Relaxed structures: Ba2Sr2P2O

Films of Ba2Sr2P2O with (100) faces were cut to different thicknesses. Each has the bulk's composition, and bare surfaces. Indices refer to the conventional cell of the ordered crystal (I4/mmm). The in-plane lattice was held at the bulk's, and all atoms relaxed.

Ba2Sr2P2O (I4/mmm), relaxed in LDA (our DFT code):
{"group": "I4/mmm", "cell": {"a": 4.774, "c": 16.393}, "sites": [["Ba", "4e", 0, 0, 0.1732], ["O", "2a", 0, 0, 0], ["P", "4e", 0, 0, 0.3699], ["Sr", "4c", 0, 0.5, 0]]}

Ba2Sr2P2O (I4/mmm), relaxed in r2SCAN+D4 (our DFT code):
{"group": "I4/mmm", "cell": {"a": 4.863, "c": 16.746}, "sites": [["Ba", "4e", 0, 0, 0.1735], ["O", "2a", 0, 0, 0], ["P", "4e", 0, 0, 0.3697], ["Sr", "4c", 0, 0.5, 0]]}

The (100) surface of Ba2Sr2P2O (I4/mmm), 4.8 Å film, relaxed in r2SCAN (our DFT code):
14
Lattice="16.7906 0 0 0 4.8769 0 0 0 15.4112" pbc="T T F"
Sr 8.395 0 5.948
O 8.395 2.438 6.054
Ba 5.243 2.438 6.368
Ba 11.548 2.438 6.368
Sr 0 0 6.955
P 2.189 2.438 7.405
P 14.601 2.438 7.405
P 6.206 0 8.006
P 10.585 0 8.006
Sr 8.395 2.438 8.457
Ba 3.152 0 9.043
Ba 13.638 0 9.043
O 0 0 9.358
Sr 0 2.438 9.464

The (100) surface of Ba2Sr2P2O (I4/mmm), 4.8 Å film, relaxed in PBEsol (Quantum ESPRESSO):
14
Lattice="16.6006 0 0 0 4.8238 0 0 0 15.4112" pbc="T T F"
Sr 8.3 0 5.957
O 8.3 2.412 6.093
Ba 5.191 2.412 6.375
Ba 11.41 2.412 6.375
Sr 0 0 6.947
P 2.163 2.412 7.405
P 14.438 2.412 7.405
P 6.137 0 8.006
P 10.463 0 8.006
Sr 8.3 2.412 8.464
Ba 3.11 0 9.037
Ba 13.491 0 9.037
O 0 0 9.318
Sr 0 2.412 9.454

The (100) surface of Ba2Sr2P2O (I4/mmm), 4.8 Å film, relaxed in LDA (our DFT code):
14
Lattice="16.3928 0 0 0 4.7747 0 0 0 15.4112" pbc="T T F"
Sr 8.196 0 6.033
O 8.196 2.387 6.186
Ba 5.178 2.387 6.409
Ba 11.215 2.387 6.409
Sr 0 0 6.873
P 2.138 2.387 7.351
P 14.255 2.387 7.351
P 6.059 0 8.06
P 10.334 0 8.06
Sr 8.196 2.387 8.538
Ba 3.019 0 9.002
Ba 13.374 0 9.002
O 0 0 9.225
Sr 0 2.387 9.378

The (100) surface of Ba2Sr2P2O (I4/mmm), 4.8 Å film, relaxed in r2SCAN+D4 (our DFT code):
14
Lattice="16.7438 0 0 0 4.8633 0 0 0 15.4112" pbc="T T F"
Sr 8.372 0 5.934
O 8.372 2.432 6.042
Ba 5.222 2.432 6.358
Ba 11.522 2.432 6.358
Sr 0 0 6.963
P 2.183 2.432 7.413
P 14.561 2.432 7.413
P 6.189 0 7.999
P 10.555 0 7.999
Sr 8.372 2.432 8.448
Ba 3.15 0 9.054
Ba 13.594 0 9.054
O 0 0 9.369
Sr 0 2.432 9.477

The (100) surface of Ba2Sr2P2O (I4/mmm), 7.2 Å film, relaxed in r2SCAN (our DFT code):
21
Lattice="16.7906 0 0 0 4.8769 0 0 0 17.8225" pbc="T T F"
Sr 0 0 6.27
Sr 8.395 0 6.516
O 8.395 2.438 6.484
P 2.199 2.438 6.696
Ba 5.188 2.438 6.678
Ba 11.603 2.438 6.678
P 14.591 2.438 6.696
O 0 0 8.911
Ba 2.668 0 8.911
P 6.219 0 8.911
P 10.572 0 8.911
Ba 14.123 0 8.911
Sr 0 2.438 8.911
Sr 8.395 2.438 8.911
P 2.199 2.438 11.126
Ba 5.188 2.438 11.144
Ba 11.603 2.438 11.144
P 14.591 2.438 11.126
Sr 8.395 0 11.307
O 8.395 2.438 11.338
Sr 0 0 11.552

The (100) surface of Ba2Sr2P2O (I4/mmm), 7.2 Å film, relaxed in PBEsol (Quantum ESPRESSO):
21
Lattice="16.6006 0 0 0 4.8238 0 0 0 17.8225" pbc="T T F"
Sr 0 0 6.329
Sr 8.3 0 6.457
O 8.3 2.412 6.509
Ba 5.2 2.412 6.72
Ba 11.401 2.412 6.72
P 2.171 2.412 6.753
P 14.429 2.412 6.753
O 0 0 8.911
Ba 2.681 0 8.911
P 6.16 0 8.911
P 10.441 0 8.911
Ba 13.92 0 8.911
Sr 0 2.412 8.911
Sr 8.3 2.412 8.911
P 2.171 2.412 11.07
Ba 5.2 2.412 11.103
Ba 11.401 2.412 11.103
P 14.429 2.412 11.07
O 8.3 2.412 11.314
Sr 8.3 0 11.366
Sr 0 0 11.493

The (100) surface of Ba2Sr2P2O (I4/mmm), 7.2 Å film, relaxed in LDA (our DFT code):
21
Lattice="16.3928 0 0 0 4.7747 0 0 0 17.8225" pbc="T T F"
Sr 0 0 6.368
Sr 8.196 0 6.458
O 8.196 2.387 6.541
Ba 5.177 2.387 6.742
Ba 11.216 2.387 6.742
P 2.151 2.387 6.789
P 14.242 2.387 6.789
O 0 0 8.911
Ba 2.657 0 8.911
P 6.091 0 8.911
P 10.301 0 8.911
Ba 13.736 0 8.911
Sr 0 2.387 8.911
Sr 8.196 2.387 8.911
P 2.151 2.387 11.034
P 14.242 2.387 11.034
Ba 5.177 2.387 11.08
Ba 11.216 2.387 11.08
O 8.196 2.387 11.282
Sr 8.196 0 11.365
Sr 0 0 11.454

The (100) surface of Ba2Sr2P2O (I4/mmm), 7.2 Å film, relaxed in r2SCAN+D4 (our DFT code):
21
Lattice="16.7438 0 0 0 4.8633 0 0 0 17.8225" pbc="T T F"
Sr 0 0 6.271
Sr 8.372 0 6.515
O 8.372 2.432 6.485
P 2.193 2.432 6.697
Ba 5.177 2.432 6.676
Ba 11.566 2.432 6.676
P 14.551 2.432 6.697
O 0 0 8.911
Ba 2.666 0 8.911
P 6.201 0 8.911
P 10.542 0 8.911
Ba 14.078 0 8.911
Sr 0 2.432 8.911
Sr 8.372 2.432 8.911
P 2.193 2.432 11.125
Ba 5.177 2.432 11.146
Ba 11.566 2.432 11.146
P 14.551 2.432 11.125
Sr 8.372 0 11.308
O 8.372 2.432 11.337
Sr 0 0 11.551

The (100) surface of Ba2Sr2P2O (I4/mmm), 9.6 Å film, relaxed in r2SCAN (our DFT code):
28
Lattice="16.7906 0 0 0 4.8769 0 0 0 20.2337" pbc="T T F"
Sr 8.395 0 5.99
O 8.395 2.438 5.954
Ba 5.117 2.438 6.475
Ba 11.673 2.438 6.475
Sr 0 0 6.827
P 2.172 2.438 7.295
P 14.619 2.438 7.295
P 6.215 0 8.236
P 10.575 0 8.236
Sr 8.395 2.438 8.386
Ba 2.868 0 9.208
Ba 13.923 0 9.208
O 0 0 9.343
Sr 0 2.438 9.41
Sr 8.395 0 10.824
O 8.395 2.438 10.89
Ba 5.527 2.438 11.026
Ba 11.263 2.438 11.026
Sr 0 0 11.848
P 2.18 2.438 11.998
P 14.611 2.438 11.998
P 6.224 0 12.939
P 10.567 0 12.939
Sr 8.395 2.438 13.407
Ba 3.278 0 13.759
Ba 13.513 0 13.759
Sr 0 2.438 14.244
O 0 0 14.28

The (100) surface of Ba2Sr2P2O (I4/mmm), 9.6 Å film, relaxed in PBEsol (Quantum ESPRESSO):
28
Lattice="16.6006 0 0 0 4.8238 0 0 0 20.2337" pbc="T T F"
Sr 8.3 0 5.99
O 8.3 2.412 5.972
Ba 5.058 2.412 6.503
Ba 11.543 2.412 6.503
Sr 0 0 6.903
P 2.151 2.412 7.371
P 14.45 2.412 7.371
P 6.148 0 8.232
P 10.452 0 8.232
Sr 8.3 2.412 8.376
Ba 2.854 0 9.256
Ba 13.746 0 9.256
O 0 0 9.368
Sr 0 2.412 9.46
Sr 8.3 0 10.774
O 8.3 2.412 10.866
Ba 5.446 2.412 10.978
Ba 11.155 2.412 10.978
Sr 0 0 11.858
P 2.152 2.412 12.002
P 14.449 2.412 12.002
P 6.149 0 12.862
P 10.451 0 12.862
Sr 8.3 2.412 13.331
Ba 3.243 0 13.73
Ba 13.358 0 13.73
Sr 0 2.412 14.244
O 0 0 14.261

The (100) surface of Ba2Sr2P2O (I4/mmm), 9.6 Å film, relaxed in LDA (our DFT code):
28
Lattice="16.3928 0 0 0 4.7747 0 0 0 20.2337" pbc="T T F"
Sr 8.196 0 6.035
O 8.196 2.387 6.034
Ba 5.02 2.387 6.53
Ba 11.373 2.387 6.53
Sr 0 0 6.943
P 2.139 2.387 7.416
P 14.254 2.387 7.416
P 6.074 0 8.259
P 10.319 0 8.259
Sr 8.196 2.387 8.408
Ba 2.828 0 9.282
Ba 13.565 0 9.282
O 0 0 9.368
Sr 0 2.387 9.474
Sr 8.196 0 10.76
O 8.196 2.387 10.866
Ba 5.368 2.387 10.952
Ba 11.024 2.387 10.952
Sr 0 0 11.826
P 2.123 2.387 11.975
P 14.27 2.387 11.975
P 6.057 0 12.818
P 10.335 0 12.818
Sr 8.196 2.387 13.291
Ba 3.176 0 13.703
Ba 13.217 0 13.703
O 0 0 14.199
Sr 0 2.387 14.199

The (100) surface of Ba2Sr2P2O (I4/mmm), 9.6 Å film, relaxed in r2SCAN+D4 (our DFT code):
28
Lattice="16.7438 0 0 0 4.8633 0 0 0 20.2337" pbc="T T F"
O 8.372 2.432 5.94
Sr 8.372 0 5.977
Ba 5.091 2.432 6.466
Ba 11.653 2.432 6.466
Sr 0 0 6.846
P 2.164 2.432 7.315
P 14.58 2.432 7.315
P 6.196 0 8.23
P 10.548 0 8.23
Sr 8.372 2.432 8.372
Ba 2.863 0 9.227
Ba 13.881 0 9.227
O 0 0 9.361
Sr 0 2.432 9.432
Sr 8.372 0 10.802
O 8.372 2.432 10.873
Ba 5.509 2.432 11.006
Ba 11.235 2.432 11.006
Sr 0 0 11.862
P 2.176 2.432 12.004
P 14.567 2.432 12.004
P 6.208 0 12.919
P 10.536 0 12.919
Sr 8.372 2.432 13.387
Ba 3.281 0 13.768
Ba 13.463 0 13.768
O 0 0 14.294
Sr 0 2.432 14.257

The (100) surface of Ba2Sr2P2O (I4/mmm), 12.1 Å film, relaxed in r2SCAN (our DFT code):
35
Lattice="16.7906 0 0 0 4.8769 0 0 0 22.6449" pbc="T T F"
Sr 0 0 6.275
O 8.395 2.438 6.406
Sr 8.395 0 6.508
Ba 5.227 2.438 6.689
Ba 11.563 2.438 6.689
P 2.229 2.438 6.765
P 14.561 2.438 6.765
O 0 0 8.82
P 6.235 0 8.772
P 10.556 0 8.772
Ba 2.745 0 8.87
Ba 14.045 0 8.87
Sr 0 2.438 8.851
Sr 8.395 2.438 8.859
Sr 0 0 11.322
Sr 8.395 0 11.322
P 2.187 2.438 11.322
Ba 5.335 2.438 11.322
O 8.395 2.438 11.322
Ba 11.455 2.438 11.322
P 14.604 2.438 11.322
O 0 0 13.825
Ba 2.745 0 13.775
Ba 14.045 0 13.775
Sr 0 2.438 13.794
Sr 8.395 2.438 13.786
P 6.235 0 13.873
P 10.556 0 13.873
P 2.229 2.438 15.88
P 14.561 2.438 15.88
Ba 5.227 2.438 15.956
Ba 11.563 2.438 15.956
Sr 8.395 0 16.137
O 8.395 2.438 16.239
Sr 0 0 16.37

The (100) surface of Ba2Sr2P2O (I4/mmm), 12.1 Å film, relaxed in PBEsol (Quantum ESPRESSO):
35
Lattice="16.6006 0 0 0 4.8238 0 0 0 22.6449" pbc="T T F"
Sr 0 0 6.351
Sr 8.3 0 6.503
O 8.3 2.412 6.457
Ba 5.208 2.412 6.721
Ba 11.393 2.412 6.721
P 2.202 2.412 6.835
P 14.398 2.412 6.835
O 0 0 8.843
P 6.169 0 8.793
P 10.432 0 8.793
Ba 2.749 0 8.914
Ba 13.852 0 8.914
Sr 0 2.412 8.894
Sr 8.3 2.412 8.873
Sr 0 0 11.322
Sr 8.3 0 11.322
P 2.158 2.412 11.322
Ba 5.31 2.412 11.322
O 8.3 2.412 11.322
Ba 11.29 2.412 11.322
P 14.443 2.412 11.322
Ba 2.749 0 13.731
Ba 13.852 0 13.731
O 0 0 13.802
Sr 0 2.412 13.751
Sr 8.3 2.412 13.772
P 6.169 0 13.852
P 10.432 0 13.852
P 2.202 2.412 15.81
P 14.398 2.412 15.81
Ba 5.208 2.412 15.924
Ba 11.393 2.412 15.924
Sr 8.3 0 16.142
O 8.3 2.412 16.188
Sr 0 0 16.294

The (100) surface of Ba2Sr2P2O (I4/mmm), 12.1 Å film, relaxed in LDA (our DFT code):
35
Lattice="16.3928 0 0 0 4.7747 0 0 0 22.6449" pbc="T T F"
Sr 0 0 6.409
Sr 8.196 0 6.547
O 8.196 2.387 6.522
Ba 5.174 2.387 6.759
Ba 11.219 2.387 6.759
P 2.179 2.387 6.888
P 14.214 2.387 6.888
P 6.093 0 8.826
P 10.3 0 8.826
O 0 0 8.867
Ba 2.717 0 8.941
Ba 13.675 0 8.941
Sr 0 2.387 8.93
Sr 8.196 2.387 8.905
Sr 0 0 11.322
Sr 8.196 0 11.322
P 2.132 2.387 11.322
Ba 5.259 2.387 11.322
O 8.196 2.387 11.322
Ba 11.134 2.387 11.322
P 14.261 2.387 11.322
Ba 2.717 0 13.704
Ba 13.675 0 13.704
Sr 0 2.387 13.715
Sr 8.196 2.387 13.74
O 0 0 13.778
P 6.093 0 13.819
P 10.3 0 13.819
P 2.179 2.387 15.757
P 14.214 2.387 15.757
Ba 5.174 2.387 15.886
Ba 11.219 2.387 15.886
Sr 8.196 0 16.098
O 8.196 2.387 16.123
Sr 0 0 16.236

The (100) surface of Ba2Sr2P2O (I4/mmm), 12.1 Å film, relaxed in r2SCAN+D4 (our DFT code):
35
Lattice="16.7438 0 0 0 4.8633 0 0 0 22.6449" pbc="T T F"
Sr 0 0 6.283
O 8.372 2.432 6.411
Sr 8.372 0 6.513
Ba 5.215 2.432 6.691
Ba 11.529 2.432 6.691
P 2.224 2.432 6.773
P 14.52 2.432 6.773
O 0 0 8.826
P 6.217 0 8.78
P 10.527 0 8.78
Ba 2.743 0 8.879
Ba 14.001 0 8.879
Sr 0 2.432 8.858
Sr 8.372 2.432 8.864
Sr 0 0 11.322
Sr 8.372 0 11.322
P 2.181 2.432 11.322
Ba 5.322 2.432 11.322
O 8.372 2.432 11.322
Ba 11.422 2.432 11.322
P 14.563 2.432 11.322
O 0 0 13.819
Ba 2.743 0 13.766
Ba 14.001 0 13.766
Sr 0 2.432 13.787
Sr 8.372 2.432 13.781
P 6.217 0 13.864
P 10.527 0 13.864
P 2.224 2.432 15.872
P 14.52 2.432 15.872
Ba 5.215 2.432 15.954
Ba 11.529 2.432 15.954
Sr 8.372 0 16.132
O 8.372 2.432 16.234
Sr 0 0 16.362
